Relaxed structures from a DFT study of interstitial O in a stack of amorphous ZrO2 between TiN(001) electrodes

They can include metastable forms and reference structures, such as a clean host or a free molecule. Learned potentials proposed many of the starting structures, and made any amorphous part.

A periodic cell (N65O105Ti65Zr52, net moment 0.9 μB), relaxed in r2SCAN:
287
Lattice="10.79 0 0 0 10.79 0 -0.0182 1.309 27.4217" pbc="T T T"
Ti 7.793 0.369 0.036
N 3.291 1.687 0.004
Ti 5.28 2.066 0.034
Ti 9.583 2.936 0.007
N 0.807 3.344 0.028
Ti 2.823 3.763 0.033
Ti 6.978 4.635 0
Ti 0.431 5.401 0.032
Ti 4.531 6.244 0.031
N 6.598 6.649 0.043
Ti 8.648 7.071 0.028
Ti 3.696 10.437 0.04
N 5.769 0.025 0.066
Ti 1.295 1.283 0.06
N 2.449 5.83 0.078
Ti 2.066 7.919 0.094
Ti 6.151 8.705 0.09
Ti 10.411 9.575 0.066
N 1.634 9.993 0.115
Ti 9.935 0.842 2.043
Ti 7.398 2.476 2.024
Ti 9.083 5.013 2.035
N 7.848 0.419 2.099
N 1.21 1.271 2.143
Ti 3.277 1.67 2.134
N 5.33 2.091 2.104
N 9.511 2.923 2.071
Ti 0.805 3.364 2.133
N 2.872 3.755 2.119
Ti 4.945 4.172 2.091
N 7.018 4.58 2.091
N 0.398 5.427 2.096
N 4.532 6.246 2.128
Ti 6.606 6.643 2.142
N 8.684 7.091 2.084
Ti 10.781 7.499 2.109
Ti 4.109 8.329 2.13
N 6.188 8.731 2.145
Ti 8.255 9.159 2.06
N 10.343 9.568 2.134
N 3.696 10.4 2.15
Ti 5.769 10.82 2.147
Ti 2.476 5.836 2.163
N 2.048 7.913 2.157
Ti 1.622 9.986 2.183
N 7.296 2.319 4.032
N 9.226 5.223 4.018
Ti 9.549 2.872 4.094
Ti 7.852 0.41 4.241
Ti 5.335 2.084 4.235
Ti 2.857 3.753 4.249
N 4.959 4.171 4.237
Ti 7.014 4.581 4.202
Ti 0.375 5.426 4.22
N 6.611 6.643 4.239
Ti 8.684 7.112 4.205
N 10.769 7.517 4.243
Ti 2.061 7.913 4.248
Ti 6.18 8.737 4.24
N 8.269 9.156 4.235
N 9.915 0.867 4.254
Ti 1.205 1.27 4.273
N 3.274 1.68 4.27
N 0.767 3.342 4.267
N 2.457 5.841 4.256
Ti 4.534 6.251 4.264
N 4.118 8.325 4.266
Ti 10.34 9.584 4.252
N 1.624 9.979 4.279
Ti 3.686 10.394 4.281
N 5.761 10.791 4.258
O 8.351 3.732 5.281
Ti 6.599 6.692 6.346
N 7.855 0.441 6.389
N 1.215 1.255 6.382
Ti 3.273 1.661 6.424
N 5.385 2.098 6.377
Ti 7.448 2.483 6.385
Ti 0.806 3.355 6.417
N 2.861 3.768 6.373
Ti 4.916 4.175 6.399
Ti 9.088 5.038 6.443
N 0.349 5.413 6.381
Ti 2.431 5.855 6.356
N 4.513 6.267 6.375
N 8.684 7.067 6.366
Ti 10.753 7.499 6.361
N 2.041 7.909 6.409
Ti 4.119 8.339 6.396
N 6.188 8.746 6.389
Ti 8.265 9.142 6.387
N 10.345 9.557 6.396
Ti 1.623 9.967 6.386
N 3.702 10.394 6.384
Ti 5.789 10.818 6.376
Ti 9.943 0.816 6.474
N 6.841 4.707 6.507
N 9.69 2.78 6.671
Ti 1.159 1.25 8.445
Ti 5.425 2.082 8.447
N 7.419 2.487 8.441
Ti 2.857 3.849 8.421
N 6.597 6.702 8.426
Ti 3.727 10.301 8.434
N 3.282 1.652 8.473
Ti 6.993 4.628 8.473
Ti 0.365 5.481 8.471
N 2.439 5.853 8.476
Ti 4.511 6.334 8.461
Ti 8.637 7.11 8.468
N 10.765 7.484 8.508
Ti 6.221 8.734 8.495
N 8.266 9.125 8.519
Ti 10.362 9.477 8.481
N 1.626 9.978 8.515
Ti 7.862 11.175 8.48
Ti 9.435 2.917 8.566
N 0.829 3.387 8.563
N 4.92 4.192 8.552
N 9.071 5.015 8.561
Ti 2.041 7.893 8.561
N 4.133 8.33 8.553
N 5.795 10.819 8.556
N 9.917 0.813 8.683
O 2.98 3.592 10.468
O 6.931 4.546 10.452
O 4.582 6.343 10.545
O 8.62 6.977 10.503
Zr 3.145 1.489 10.595
O 1.096 1.575 10.614
O 5.202 2.099 10.607
O 9.591 2.971 10.562
O 2.251 7.991 10.602
O 6.239 8.826 10.625
O 10.14 9.453 10.641
O 3.971 10.374 10.659
O 7.928 10.947 10.726
Zr 4.94 4.393 10.82
Zr 9.998 0.799 10.991
Zr 0.893 3.824 10.95
Zr 8.843 5.027 10.987
Zr 5.968 11.056 11.308
Zr 4.247 8.249 11.366
Zr 8.197 8.694 11.442
Zr 0.821 8.584 11.894
O 1.894 4.968 12.292
O 10.31 4.341 12.555
O 0.621 10.508 12.563
O 3.15 1.545 12.674
O 10.095 7.629 12.708
O 9.56 1.587 12.813
O 5.231 4.253 12.849
O 7.858 4.813 12.847
O 5.476 9.771 12.829
O 7.481 7.477 13.037
O 2.712 8.847 12.997
O 6.183 1.374 13.107
O 4.73 7.162 13.054
O 8.436 9.869 13.256
Zr 8.843 3.276 13.744
Zr 6.315 5.943 13.767
Zr 2.352 10.809 13.807
Zr 4.583 2.536 13.869
Zr 1.113 4.761 14.053
Zr 9.772 11.064 14.41
O 2.964 3.694 14.492
Zr 9.002 7.793 14.491
Zr 6.483 10.446 14.499
O 1.778 6.589 14.656
Zr 3.558 7.67 14.717
O 0.985 0.936 14.888
O 10.499 3.309 14.932
O 4.081 11.459 14.872
O 8.059 1.379 14.97
O 10.505 9.23 14.976
O 4.832 5.979 15.211
O 7.816 3.928 15.339
O 10.054 6.076 15.341
O 7.451 6.596 15.498
O 5.123 8.914 15.514
O 2.46 9.495 15.53
O 7.775 9.15 15.586
O 5.248 3.094 15.717
Zr 3.751 4.586 16.195
O 1.597 4.464 16.372
O 6.106 11.244 16.478
Zr 7.11 2.367 16.631
O 10.059 11.409 16.558
Zr 0.315 2.427 16.699
O 3.086 6.949 16.74
Zr 0.64 9.902 16.742
Zr 3.984 10.489 16.698
Zr 8.661 5.209 16.782
Zr 0.997 6.423 16.77
Zr 6.633 8.14 17.02
O 10.57 8.016 17.236
O 1.88 1.069 17.41
O 9.209 3.031 17.461
O 6.92 4.304 17.669
O 10.371 5.398 17.98
O 8.026 6.788 18.015
O 5.07 9.239 18.048
O 3.836 3.908 18.059
O 5.344 6.722 18.099
O 2.382 9.348 18.062
O 4.297 0.952 18.241
O 7.649 9.295 18.42
O 7.474 1.558 18.568
O 0.792 3.051 18.64
Zr 3.609 7.668 18.708
O 10.64 9.888 18.734
Zr 2.868 2.371 18.816
O 1.826 6.492 18.778
Zr 9.315 8.254 18.957
Zr 6.103 10.901 19.037
Zr 6.334 5.377 19.261
Zr 9.136 2.489 19.606
Zr 0.706 5.126 19.753
Zr 1.562 10.167 19.768
O 7.852 4.047 20.171
O 5.197 1.614 20.389
O 9.943 6.563 20.372
O 3.512 9.43 20.449
O 2.419 1.104 20.492
O 10.57 1.074 20.529
O 2.315 3.706 20.466
O 3.938 6.736 20.517
O 5.248 4.304 20.588
O 7.209 6.587 20.696
O 6.122 9.963 20.8
O 9.102 9.071 20.893
O 10.273 3.825 20.956
O 1.198 8.712 21.009
O 8.039 1.624 21.209
Zr 3.531 4.928 21.598
O 1.574 6.051 21.552
Zr 6.277 2.803 21.726
Zr 8.663 5.29 21.661
Zr 1.147 2.357 21.812
Zr 4.192 11.22 21.765
Zr 6.942 8.402 21.885
Zr 3.134 8.046 22.036
Zr 9.313 10.927 21.965
Zr 10.521 7.75 22.106
O 5.288 7.909 22.622
O 5.506 1.427 22.926
O 2.771 1.594 22.858
O 8.381 7.113 22.89
O 7.566 4.038 22.953
O 10.421 1.687 23.078
O 1.862 3.897 23.056
O 4.593 3.978 23.062
O 10.263 5.686 23.137
O 10.444 9.629 23.098
O 3.571 9.754 23.119
O 7.772 10.06 23.076
O 3.45 6.261 23.237
O 1.425 7.802 23.417
Zr 1.474 5.742 23.883
Zr 3.312 2.76 24.52
Zr 9.058 6.386 24.815
Zr 4.767 5.735 24.855
Zr 0.244 8.893 24.947
Zr 10.249 2.141 25.113
Zr 7.273 3.612 25.09
Zr 4.067 9.72 25.112
Zr 7.986 10.341 25.1
O 8.014 1.681 25.168
O 6.949 5.751 25.182
O 9.359 4.151 25.262
O 2.888 4.92 25.317
O 8.856 8.42 25.34
O 1.367 2.572 25.377
O 5.232 3.534 25.388
O 0.298 6.702 25.411
O 4.455 7.612 25.421
O 6.085 10 25.431
O 10.193 10.852 25.409
O 3.733 11.751 25.411
O 2.095 9.335 25.521
N 9.94 2.157 27.327
N 7.389 3.784 27.285
N 4.902 5.507 27.298
N 9.061 6.301 27.266
N -0.016 8.809 27.361
N 4.087 9.648 27.401
N 8.224 10.438 27.365

A periodic cell (N65O105Ti65Zr52, net moment 0.9 μB), relaxed in r2SCAN:
287
Lattice="10.79 0 0 0 10.79 0 -0.0182 1.309 27.4217" pbc="T T T"
N 3.295 1.687 0.013
Ti 9.572 2.938 0.02
N 0.802 3.338 0.044
Ti 2.829 3.766 0.035
Ti 6.988 4.616 -0.002
Ti 4.499 6.233 0.032
N 6.615 6.634 0.045
Ti 8.67 7.042 0.037
Ti 3.706 10.443 0.019
N 5.775 0.027 0.072
Ti 7.803 0.388 0.065
Ti 1.301 1.278 0.072
Ti 5.298 2.062 0.06
Ti 0.423 5.391 0.057
N 2.451 5.824 0.073
Ti 2.047 7.927 0.079
Ti 6.162 8.729 0.091
Ti 10.39 9.562 0.074
N 1.631 9.994 0.111
N 7.856 0.422 2.129
Ti 9.943 0.85 2.065
Ti 3.279 1.693 2.142
N 5.356 2.101 2.131
Ti 7.445 2.478 2.052
N 9.516 2.912 2.099
N 2.867 3.757 2.121
Ti 4.958 4.176 2.091
N 7.031 4.553 2.064
Ti 9.087 4.971 2.054
N 0.379 5.408 2.124
N 4.526 6.243 2.136
Ti 6.611 6.621 2.116
N 8.698 7.061 2.092
Ti 10.768 7.495 2.113
N 2.019 7.908 2.139
Ti 4.085 8.329 2.116
N 6.187 8.732 2.147
Ti 8.267 9.148 2.075
N 10.339 9.564 2.141
N 3.691 10.423 2.13
N 1.214 1.276 2.15
Ti 0.79 3.333 2.15
Ti 2.453 5.824 2.159
Ti 1.617 10.001 2.172
Ti 5.759 10.835 2.151
N 6.822 6.482 4.067
N 3.875 8.476 4.093
Ti 5.365 2.092 4.249
N 7.443 2.491 4.215
Ti 9.514 2.9 4.24
N 4.944 4.176 4.239
Ti 7.05 4.532 4.202
N 9.117 4.97 4.227
Ti 0.372 5.386 4.227
Ti 4.517 6.2 4.225
Ti 8.723 7.05 4.223
N 10.75 7.483 4.246
Ti 1.998 7.904 4.237
Ti 6.248 8.808 4.168
N 8.259 9.139 4.248
Ti 7.873 0.444 4.27
N 9.929 0.845 4.258
Ti 1.191 1.288 4.259
N 3.278 1.688 4.271
N 0.786 3.34 4.27
Ti 2.864 3.748 4.27
N 2.47 5.835 4.259
Ti 10.316 9.579 4.252
N 1.595 9.997 4.275
Ti 3.682 10.422 4.292
N 5.784 10.798 4.27
O 5.393 7.537 5.26
N 7.017 4.587 6.34
N 7.87 0.438 6.401
N 1.207 1.265 6.37
Ti 3.263 1.658 6.427
N 5.365 2.091 6.387
Ti 7.449 2.495 6.359
N 9.506 2.918 6.373
Ti 0.779 3.348 6.391
N 2.854 3.748 6.371
Ti 4.944 4.143 6.403
Ti 9.087 4.993 6.389
N 0.365 5.407 6.377
Ti 2.421 5.832 6.374
Ti 6.641 6.651 6.367
N 8.674 7.067 6.366
Ti 10.749 7.493 6.369
N 2.051 7.911 6.419
Ti 4.093 8.32 6.406
Ti 8.292 9.142 6.414
N 10.348 9.564 6.404
Ti 1.63 9.976 6.391
N 3.707 10.367 6.391
Ti 5.785 10.835 6.407
Ti 9.946 0.847 6.451
N 4.408 6.081 6.541
N 6.328 8.915 6.63
Ti 1.135 1.26 8.431
Ti 2.85 3.818 8.414
Ti 7.009 4.573 8.439
N 6.617 6.657 8.39
Ti 3.726 10.306 8.444
Ti 7.868 0.424 8.479
N 3.271 1.646 8.477
Ti 5.447 2.07 8.454
N 7.439 2.499 8.456
Ti 9.451 2.934 8.471
N 0.796 3.372 8.526
Ti 0.35 5.47 8.462
N 2.42 5.83 8.502
Ti 4.501 6.313 8.499
Ti 8.677 7.083 8.463
N 10.767 7.479 8.512
N 4.138 8.316 8.531
N 8.298 9.125 8.542
Ti 10.379 9.495 8.486
N 1.625 9.988 8.522
N 9.916 0.835 8.644
N 4.932 4.165 8.552
N 9.076 5.002 8.558
Ti 2.026 7.869 8.579
Ti 6.256 8.74 8.555
N 5.808 10.835 8.596
O 6.937 4.511 10.426
O 9.587 2.975 10.507
O 2.978 3.584 10.475
O 8.622 6.966 10.505
Zr 3.137 1.484 10.598
O 1.092 1.582 10.602
O 5.197 2.094 10.612
O 4.594 6.328 10.563
O 2.261 7.996 10.606
O 10.156 9.476 10.638
O 6.252 8.826 10.666
O 3.97 10.365 10.663
O 7.931 10.959 10.729
Zr 4.953 4.368 10.82
Zr 0.892 3.829 10.941
Zr 9.973 0.844 10.955
Zr 8.834 5.001 10.955
Zr 5.968 11.051 11.314
Zr 4.248 8.249 11.393
Zr 8.234 8.69 11.445
Zr 0.826 8.607 11.895
O 1.878 4.988 12.281
O 10.303 4.329 12.534
O 0.626 10.519 12.581
O 3.154 1.543 12.675
O 10.082 7.672 12.7
O 9.551 1.599 12.795
O 7.852 4.815 12.828
O 5.451 9.783 12.845
O 5.235 4.25 12.85
O 7.486 7.48 13.048
O 2.714 8.847 13.004
O 6.184 1.377 13.112
O 4.734 7.162 13.069
O 8.419 9.88 13.269
Zr 8.834 3.283 13.739
Zr 6.323 5.942 13.774
Zr 2.353 10.814 13.815
Zr 4.583 2.536 13.871
Zr 1.113 4.763 14.045
Zr 9.781 11.079 14.396
O 2.961 3.702 14.485
Zr 8.996 7.805 14.5
Zr 6.489 10.447 14.501
O 1.778 6.587 14.66
Zr 3.558 7.672 14.729
O 0.991 0.957 14.891
O 10.492 3.318 14.925
O 4.074 11.472 14.886
O 8.066 1.391 14.968
O 10.501 9.244 14.977
O 4.832 5.98 15.219
O 7.803 3.943 15.331
O 10.05 6.083 15.339
O 7.447 6.601 15.506
O 5.121 8.918 15.522
O 2.457 9.5 15.535
O 7.773 9.15 15.6
O 5.244 3.098 15.72
Zr 3.75 4.585 16.195
O 1.593 4.46 16.377
O 6.11 11.25 16.479
Zr 7.112 2.372 16.629
O 10.06 11.418 16.553
Zr 0.314 2.434 16.691
O 3.083 6.955 16.746
Zr 0.635 9.907 16.745
Zr 3.983 10.494 16.703
Zr 8.658 5.213 16.781
Zr 0.995 6.424 16.771
Zr 6.628 8.14 17.028
O 10.567 8.019 17.234
O 1.88 1.079 17.411
O 9.204 3.042 17.45
O 6.917 4.307 17.671
O 10.369 5.402 17.982
O 8.024 6.789 18.021
O 3.829 3.911 18.062
O 5.34 6.726 18.11
O 5.071 9.245 18.053
O 2.379 9.355 18.066
O 4.299 0.96 18.244
O 7.649 9.296 18.427
O 7.486 1.56 18.566
O 0.766 3.042 18.651
Zr 3.606 7.675 18.718
O 10.636 9.891 18.735
Zr 2.863 2.372 18.815
O 1.822 6.498 18.782
Zr 9.315 8.254 18.958
Zr 6.11 10.905 19.036
Zr 6.33 5.375 19.265
Zr 9.153 2.493 19.598
Zr 0.705 5.129 19.756
Zr 1.558 10.171 19.773
O 7.855 4.043 20.171
O 5.212 1.609 20.388
O 9.941 6.561 20.375
O 3.509 9.42 20.446
O 2.431 1.104 20.494
O 10.586 1.067 20.537
O 2.313 3.708 20.466
O 3.936 6.733 20.525
O 5.249 4.299 20.599
O 7.207 6.583 20.702
O 6.12 9.963 20.803
O 9.102 9.07 20.896
O 10.273 3.825 20.961
O 1.194 8.716 21.016
O 8.052 1.622 21.203
Zr 3.53 4.928 21.607
O 1.571 6.052 21.555
Zr 6.296 2.798 21.719
Zr 8.665 5.286 21.663
Zr 1.154 2.356 21.817
Zr 4.202 11.22 21.765
Zr 6.943 8.401 21.887
Zr 3.13 8.047 22.038
Zr 9.32 10.927 21.967
Zr 10.519 7.747 22.11
O 5.29 7.912 22.626
O 5.512 1.435 22.925
O 2.783 1.601 22.858
O 8.382 7.11 22.893
O 7.573 4.027 22.959
O 10.427 1.686 23.085
O 1.869 3.9 23.059
O 4.597 4.001 23.086
O 10.263 5.681 23.142
O 10.441 9.625 23.104
O 3.571 9.757 23.117
O 7.774 10.063 23.081
O 3.445 6.267 23.244
O 1.421 7.8 23.421
Zr 1.473 5.743 23.892
Zr 3.317 2.764 24.526
Zr 9.061 6.38 24.816
Zr 4.77 5.725 24.854
Zr 0.239 8.886 24.948
Zr 10.254 2.138 25.122
Zr 7.275 3.606 25.093
Zr 4.073 9.706 25.112
Zr 7.991 10.339 25.104
O 8.016 1.676 25.185
O 6.951 5.742 25.179
O 9.36 4.143 25.267
O 2.889 4.917 25.324
O 8.853 8.416 25.348
O 1.37 2.574 25.38
O 5.239 3.525 25.403
O 0.296 6.696 25.421
O 4.46 7.608 25.42
O 6.088 9.999 25.436
O 10.193 10.849 25.414
O 3.738 11.748 25.408
O 2.094 9.332 25.514
N 9.943 2.157 27.341
N 7.399 3.784 27.303
N 4.904 5.504 27.301
N 9.058 6.288 27.273
N 10.768 8.8 27.37
N 4.084 9.655 27.395
N 8.228 10.433 27.371

A periodic cell (N65O105Ti65Zr52, net moment 0.9 μB), relaxed in r2SCAN:
287
Lattice="10.79 0 0 0 10.79 0 -0.0182 1.309 27.4217" pbc="T T T"
N 3.297 1.68 0.014
Ti 5.299 2.062 0.046
Ti 9.582 2.945 0.03
N 0.797 3.33 0.048
Ti 2.814 3.74 0.034
Ti 6.995 4.611 0.018
N 4.115 8.335 -0.003
Ti 3.718 10.448 0.042
N 5.785 0.047 0.065
Ti 7.825 0.403 0.07
Ti 1.304 1.263 0.079
Ti 0.407 5.39 0.054
N 2.423 5.808 0.061
N 6.615 6.643 0.091
Ti 8.685 7.063 0.059
Ti 2.044 7.912 0.102
Ti 6.169 8.737 0.066
Ti 10.421 9.568 0.076
N 1.639 9.99 0.126
N 4.406 6.046 1.937
N 6.319 8.917 1.993
N 7.871 0.445 2.132
Ti 9.952 0.854 2.07
Ti 3.284 1.675 2.15
N 5.361 2.096 2.132
Ti 7.446 2.504 2.067
N 9.512 2.917 2.111
N 2.86 3.734 2.122
Ti 4.952 4.14 2.087
N 7.02 4.589 2.098
Ti 9.086 4.975 2.077
N 0.376 5.404 2.133
Ti 6.625 6.626 2.137
N 8.676 7.059 2.126
Ti 10.779 7.495 2.128
Ti 4.083 8.351 2.131
Ti 8.3 9.165 2.087
N 1.222 1.27 2.164
Ti 0.779 3.329 2.16
Ti 2.442 5.803 2.15
N 2.057 7.909 2.171
N 10.356 9.567 2.153
Ti 1.625 9.991 2.201
N 3.707 10.389 2.163
Ti 5.788 10.849 2.151
O 5.34 7.471 3.249
N 7.448 2.492 4.23
N 4.946 4.171 4.247
Ti 7.052 4.54 4.236
Ti 8.729 7.055 4.247
Ti 7.874 0.438 4.253
N 9.932 0.844 4.268
Ti 1.19 1.285 4.282
N 3.281 1.691 4.285
Ti 5.37 2.103 4.278
Ti 9.515 2.896 4.258
N 0.788 3.339 4.277
Ti 2.866 3.74 4.26
N 9.123 4.973 4.25
Ti 0.378 5.389 4.261
N 2.469 5.834 4.27
Ti 4.497 6.173 4.329
N 10.758 7.49 4.271
Ti 2.014 7.912 4.27
Ti 6.229 8.782 4.304
N 8.259 9.14 4.254
Ti 10.324 9.582 4.286
N 1.602 9.998 4.301
Ti 3.684 10.433 4.324
N 5.785 10.798 4.283
N 6.837 6.496 4.415
N 3.892 8.482 4.454
N 7.861 0.419 6.398
N 1.203 1.272 6.383
Ti 3.266 1.68 6.437
N 5.366 2.089 6.388
Ti 7.45 2.481 6.366
N 9.513 2.916 6.387
Ti 0.792 3.357 6.399
N 2.865 3.771 6.374
Ti 4.961 4.163 6.41
N 7.033 4.552 6.371
Ti 9.093 4.989 6.412
N 0.377 5.414 6.388
Ti 2.429 5.85 6.379
N 4.531 6.252 6.378
Ti 6.633 6.659 6.369
N 8.705 7.065 6.397
Ti 10.758 7.494 6.389
Ti 4.115 8.338 6.428
N 6.196 8.732 6.398
Ti 8.27 9.12 6.396
N 10.34 9.561 6.411
Ti 1.62 9.982 6.415
N 3.697 10.408 6.423
Ti 5.782 10.811 6.404
Ti 9.936 0.846 6.462
N 2.027 7.912 6.451
Ti 1.135 1.272 8.438
Ti 5.45 2.07 8.443
Ti 2.869 3.846 8.414
N 6.622 6.655 8.42
N 3.275 1.655 8.481
N 7.436 2.488 8.457
Ti 9.442 2.921 8.479
N 0.806 3.381 8.53
N 4.941 4.18 8.542
Ti 7.018 4.587 8.454
Ti 0.36 5.468 8.459
N 2.45 5.843 8.494
Ti 4.518 6.315 8.475
Ti 8.661 7.08 8.484
N 10.764 7.481 8.509
Ti 6.239 8.733 8.506
N 8.271 9.116 8.525
Ti 10.358 9.494 8.484
N 1.621 9.989 8.537
Ti 3.716 10.299 8.463
Ti 7.858 11.184 8.477
N 9.078 5.003 8.571
Ti 2.036 7.88 8.596
N 4.134 8.322 8.579
N 5.803 10.814 8.57
N 9.908 0.83 8.651
O 6.946 4.502 10.435
O 9.589 2.974 10.511
O 2.982 3.593 10.469
O 4.601 6.334 10.549
O 8.626 6.969 10.516
Zr 3.138 1.494 10.598
O 1.091 1.586 10.607
O 5.197 2.095 10.609
O 2.248 7.985 10.618
O 6.245 8.82 10.63
O 10.14 9.472 10.644
O 3.97 10.375 10.667
O 7.924 10.953 10.72
Zr 4.956 4.377 10.807
Zr 0.897 3.831 10.941
Zr 9.974 0.84 10.958
Zr 8.842 5.001 10.963
Zr 5.966 11.055 11.309
Zr 4.252 8.245 11.364
Zr 8.21 8.694 11.444
Zr 0.817 8.609 11.9
O 1.884 4.982 12.284
O 10.307 4.328 12.537
O 0.62 10.525 12.58
O 3.152 1.552 12.676
O 10.091 7.657 12.712
O 9.545 1.599 12.795
O 5.235 4.255 12.844
O 7.857 4.819 12.836
O 5.479 9.774 12.832
O 7.482 7.484 13.045
O 2.714 8.857 13.002
O 6.183 1.379 13.108
O 4.73 7.165 13.055
O 8.426 9.879 13.266
Zr 8.835 3.284 13.741
Zr 6.316 5.946 13.765
Zr 2.354 10.818 13.811
Zr 4.586 2.542 13.867
Zr 1.114 4.764 14.046
Zr 9.782 11.079 14.395
O 2.963 3.704 14.489
Zr 8.997 7.804 14.498
Zr 6.49 10.449 14.497
O 1.778 6.589 14.659
Zr 3.558 7.676 14.717
O 0.992 0.954 14.894
O 10.496 3.316 14.925
O 4.082 11.469 14.877
O 8.065 1.391 14.967
O 10.502 9.244 14.976
O 4.831 5.984 15.212
O 7.808 3.94 15.336
O 10.051 6.083 15.342
O 7.447 6.602 15.503
O 5.122 8.92 15.515
O 2.459 9.503 15.533
O 7.774 9.153 15.597
O 5.246 3.101 15.717
Zr 3.752 4.591 16.194
O 1.595 4.463 16.378
O 6.111 11.251 16.48
Zr 7.113 2.373 16.629
O 10.06 11.42 16.554
Zr 0.315 2.434 16.693
O 3.084 6.957 16.742
Zr 0.637 9.909 16.742
Zr 3.986 10.495 16.697
Zr 8.659 5.217 16.781
Zr 0.996 6.427 16.77
Zr 6.63 8.142 17.023
O 10.568 8.022 17.233
O 1.878 1.078 17.416
O 9.207 3.044 17.453
O 6.918 4.308 17.673
O 10.37 5.406 17.984
O 8.025 6.793 18.018
O 5.071 9.245 18.048
O 3.835 3.915 18.063
O 5.341 6.727 18.107
O 2.38 9.356 18.063
O 4.3 0.961 18.241
O 7.649 9.298 18.426
O 7.488 1.564 18.566
O 0.77 3.048 18.65
Zr 3.607 7.676 18.712
O 10.638 9.893 18.734
Zr 2.865 2.377 18.813
O 1.821 6.504 18.781
Zr 9.316 8.257 18.956
Zr 6.112 10.908 19.029
Zr 6.328 5.376 19.264
Zr 9.156 2.499 19.594
Zr 0.706 5.135 19.756
Zr 1.562 10.175 19.769
O 7.856 4.046 20.171
O 5.215 1.615 20.384
O 9.942 6.567 20.377
O 3.509 9.421 20.443
O 2.436 1.108 20.492
O 10.59 1.072 20.534
O 2.315 3.713 20.465
O 3.934 6.732 20.521
O 5.253 4.301 20.605
O 7.208 6.586 20.699
O 6.116 9.97 20.799
O 9.104 9.075 20.895
O 10.274 3.829 20.96
O 1.191 8.732 21.025
O 8.056 1.625 21.203
Zr 3.531 4.932 21.607
O 1.572 6.06 21.555
Zr 6.305 2.798 21.716
Zr 8.667 5.292 21.662
Zr 1.157 2.36 21.816
Zr 4.208 11.223 21.756
Zr 6.943 8.405 21.878
Zr 3.128 8.048 22.035
Zr 9.328 10.931 21.961
Zr 10.517 7.754 22.115
O 5.287 7.917 22.609
O 5.51 1.442 22.923
O 2.787 1.603 22.857
O 8.38 7.117 22.892
O 7.576 4.032 22.959
O 10.434 1.686 23.086
O 1.868 3.903 23.057
O 4.599 4.02 23.098
O 10.262 5.688 23.142
O 10.429 9.626 23.118
O 3.574 9.762 23.116
O 7.772 10.073 23.072
O 3.441 6.271 23.241
O 1.421 7.806 23.427
Zr 1.473 5.745 23.892
Zr 3.317 2.758 24.527
Zr 4.771 5.707 24.84
Zr 9.057 6.388 24.817
Zr 0.245 8.885 24.959
Zr 10.258 2.142 25.127
Zr 7.286 3.612 25.093
Zr 4.067 9.716 25.103
Zr 8.006 10.342 25.086
O 8.028 1.681 25.174
O 6.954 5.744 25.18
O 9.365 4.149 25.272
O 2.889 4.907 25.318
O 1.378 2.565 25.384
O 5.247 3.516 25.4
O 0.293 6.695 25.424
O 4.457 7.606 25.396
O 8.85 8.418 25.355
O 6.099 10.006 25.429
O 10.198 10.85 25.422
O 3.74 11.743 25.416
O 2.102 9.338 25.527
N 9.956 2.163 27.345
N 7.409 3.791 27.306
N 4.905 5.491 27.277
N 9.061 6.292 27.286
Ti 4.475 7.521 27.416
N 10.77 8.801 27.371
N 8.243 10.449 27.367
